Relaxed surfaces of Sr2GaIr (Amm2)

Miller indices refer to the conventional cell with roughly a = 4.4 Å, b = 4.8 Å, c = 10.8 Å. A slab's termination, or an adsorbate's site, needn't be the most stable one. Unless it was free, the lattice is the bulk crystal's, which may come from another functional.

A (001) slab (3 Ga, 3 Ir and 6 Sr atoms), relaxed in r2SCAN with the first 4 atoms held:
12
Lattice="4.3111 0 0 0 4.6324 0 0 0 29.975" pbc="T T F"
Sr 0 2.316 13.376
Ir 2.156 0 14.402
Ga 0 0 15.567
Sr 2.156 2.316 16.599
Sr 0 0 7.584
Ir 2.156 2.316 8.772
Ga 0 2.316 9.891
Sr 2.156 0 10.88
Sr 0 0 19.06
Ir 2.156 2.316 20.155
Ga 0 2.316 21.295
Sr 2.156 0 22.221
